Relaxed crystal structures

AlCrF6 (Fm-3m), relaxed in r2SCAN+U+rVV10:
{"group": "Fm-3m", "cell": {"a": 7.389}, "sites": [["Al", "4a", 0, 0, 0], ["Cr", "4b", 0.5, 0.5, 0.5], ["F", "24e", 0.243, 0, 0]]}

CrF2 (P21/c), relaxed in r2SCAN+U+rVV10:
{"group": "P2_1/n", "cell": {"a": 3.556, "b": 4.644, "c": 4.7, "beta": 97.46}, "sites": [["Cr", "2a", 0, 0, 0], ["F", "4e", 0.043, 0.3085, 0.2918]]}

AlCrF5 (C2/m), relaxed in r2SCAN+U+rVV10:
{"group": "C2/m", "cell": {"a": 7.553, "b": 7.464, "c": 3.62, "beta": 124.03}, "sites": [["Al", "2a", 0, 0, 0], ["Cr", "2b", 0, 0.5, 0], ["F", "2c", 0, 0, 0.5], ["F", "4g", 0, 0.2383, 0], ["F", "4i", 0.2889, 0, 0.3362]]}

ScCrF5 (C2/m), relaxed in r2SCAN+U+rVV10:
{"group": "C2/m", "cell": {"a": 8.224, "b": 7.874, "c": 4.003, "beta": 126.66}, "sites": [["Sc", "2a", 0, 0, 0], ["Cr", "2b", 0, 0.5, 0], ["F", "2c", 0, 0, 0.5], ["F", "4g", 0, 0.2534, 0], ["F", "4i", 0.306, 0, 0.3833]]}

ScCrF5 (P-1), relaxed in r2SCAN+U+rVV10:
{"group": "P-1", "cell": {"a": 4.002, "b": 4.994, "c": 5.496, "alpha": 92.89, "beta": 103.34, "gamma": 111.2}, "sites": [["Sc", "1a", 0, 0, 0], ["Cr", "1g", 0, 0.5, 0.5], ["F", "1d", 0.5, 0, 0], ["F", "2i", 0.0945, 0.3404, 0.8118], ["F", "2i", 0.2144, 0.2607, 0.3389]]}

LuCrF5 (P-1), relaxed in r2SCAN+U+rVV10:
{"group": "P-1", "cell": {"a": 4.218, "b": 4.97, "c": 5.708, "alpha": 92.45, "beta": 101.89, "gamma": 112.58}, "sites": [["Lu", "1a", 0, 0, 0], ["Cr", "1g", 0, 0.5, 0.5], ["F", "1d", 0.5, 0, 0], ["F", "2i", 0.1161, 0.3723, 0.8111], ["F", "2i", 0.1993, 0.2579, 0.3495]]}

InCrF5 (P-1), relaxed in r2SCAN+U+rVV10:
{"group": "P-1", "cell": {"a": 4.108, "b": 4.899, "c": 5.572, "alpha": 92.41, "beta": 102.78, "gamma": 112.05}, "sites": [["In", "1a", 0, 0, 0], ["Cr", "1g", 0, 0.5, 0.5], ["F", "1d", 0.5, 0, 0], ["F", "2i", 0.12, 0.3719, 0.821], ["F", "2i", 0.2105, 0.2516, 0.3517]]}

CrZrF6 (I4/mmm), relaxed in r2SCAN+U+rVV10:
{"group": "I4/mmm", "cell": {"a": 5.688, "c": 8.549}, "sites": [["Zr", "2a", 0, 0, 0], ["Cr", "2b", 0, 0, 0.5], ["F", "4e", 0, 0, 0.2322], ["F", "8h", 0.2517, 0.2517, 0]]}

ScCrF5 (P-1), relaxed in r2SCANh:
{"group": "P-1", "cell": {"a": 4.012, "b": 5.176, "c": 5.474, "alpha": 93.55, "beta": 104.09, "gamma": 108.72}, "sites": [["Sc", "1a", 0, 0, 0], ["Cr", "1g", 0, 0.5, 0.5], ["F", "1d", 0.5, 0, 0], ["F", "2i", 0.0564, 0.3056, 0.7905], ["F", "2i", 0.2125, 0.2749, 0.3254]]}
